Relaxed structures from a DFT study of the gas-phase protolysis IrCl(CO)3 + CH3OH → Ir(CH3O)(CO)3 + HCl

They can include metastable forms and fragments. Learned potentials proposed many of the starting structures.

A free molecule (4 C, 3 H, 1 Ir and 4 O atoms, singlet), relaxed in ωB97X-D3(BJ):
12
pbc="F F F"
Ir -0.446 0.483 0.559
C 1.367 -1.198 -1.132
H 1.3 -0.535 -2.017
H 2.371 -1.659 -1.142
H 0.629 -2.014 -1.258
O 1.196 -0.501 0.076
C -1.933 1.45 1.149
O -2.848 2.041 1.506
C -1.378 0.077 -1.078
O -1.941 -0.15 -2.036
C 0.551 0.889 2.215
O 1.132 1.117 3.157

The products' complex (4 C, 1 Cl, 4 H, 1 Ir and 4 O atoms, singlet), relaxed in ωB97X-D3(BJ):
14
pbc="F F F"
Ir -0.622 0.708 0.298
C -1.532 0.562 -1.373
O -2.084 0.507 -2.365
C 0.329 0.986 2.092
O 0.542 1.521 3.07
C -2.074 1.613 1.006
O -2.97 2.165 1.448
Cl 1.811 -1.027 2.128
C 1.008 -1.336 -1.391
H 0.654 -0.926 -2.348
H 0.339 -2.143 -1.054
H 2.024 -1.734 -1.525
O 1.059 -0.273 -0.431
H 1.516 -0.623 0.446
